Relaxed point defects in Ti5TaC3 (C2/m)

Each is one defect in a periodic cell, named by the atoms that it adds and removes. Nearby atoms may have rearranged, and its site needn't be the most stable one. Unless it was free, the lattice is the bulk crystal's, which may come from another functional.

One interstitial C atom (C25Ta8Ti40), relaxed in r2SCAN with the lattice free:
73
Lattice="-3.2939 -7.0604 7.0439 6.6564 -0.0958 -14.1521 2.8701 0.0502 14.1399" pbc="T T T"
Ta 6.619 -0.272 -11.949
Ti 5.891 -1.501 -9.309
C 7.032 -0.072 -8.221
C 4.353 -3.638 -5.918
Ta 3.259 -0.11 -4.947
Ti 5.403 -2.19 -4.777
C 5.414 -0.07 -4.714
Ti 2.756 -3.542 -4.509
Ti 5.337 -0.118 -2.585
Ti 2.766 -5.706 -2.401
C 2.679 -3.59 -2.38
Ti 7.503 -2.184 -2.374
C 7.435 -0.066 -2.356
Ti 2.69 -1.47 -2.318
Ta 4.834 -3.55 -2.148
Ti 2.656 -3.646 -0.248
Ti 7.404 -0.098 -0.21
Ti 4.815 -5.721 -0.06
Ti 0.054 -2.156 -0.076
C 4.784 -3.595 -0.023
Ti 4.754 -1.461 -0.001
C -0.003 -0.028 0.027
Ti 2.143 -7.075 0.198
Ti 6.908 -3.559 0.184
C 1.062 -3.589 1.126
C 5.789 -0.026 1.152
Ta 4.745 -3.651 2.103
Ti 2.202 -2.16 2.215
C 6.896 -3.588 2.33
Ti 2.034 -5.014 2.351
Ti 6.743 -1.466 2.356
Ti 4.221 -7.096 2.553
Ti -0.5 -3.389 2.603
C 3.139 -3.584 3.503
C 0.719 -1.782 3.529
C 7.824 -0.026 3.542
Ti 6.758 -3.645 4.45
Ti 1.937 -0.175 4.455
Ti -0.542 -5.65 4.66
Ti 4.123 -5.01 4.737
Ti 4.22 -2.144 4.689
C 4.068 -0.022 4.716
C -0.746 -3.58 4.8
Ta 1.474 -3.388 4.854
C 0.447 -7.082 5.867
C 5.175 -3.584 5.893
Ti -0.675 -3.585 6.878
Ti 4.055 -0.051 6.861
Ti 1.511 -5.663 6.997
C 1.44 -3.537 7.031
Ti 6.209 -2.149 7.046
Ti 6.158 -5.008 7.093
Ti 1.384 -1.408 7.134
C 6.18 -0.016 7.068
Ti -1.182 -7.039 7.223
Ti 3.56 -3.512 7.256
C 2.459 0.015 8.241
Ta 1.378 -3.566 9.177
C -1.111 -7.045 9.301
Ti 3.546 -5.661 9.353
Ti -1.315 -4.975 9.441
C 3.528 -3.544 9.401
Ti 3.461 -1.426 9.42
Ti 0.911 -7.025 9.639
C -0.224 -3.525 10.592
C 4.531 0.011 10.606
Ti 3.449 -3.574 11.536
Ti 0.788 -4.959 11.813
Ta 2.925 -7.02 11.987
C 1.848 -3.529 12.956
Ti 2.854 -4.949 14.149
Ti 0.225 -5.615 16.429
Ta -0.365 -7.008 19.064
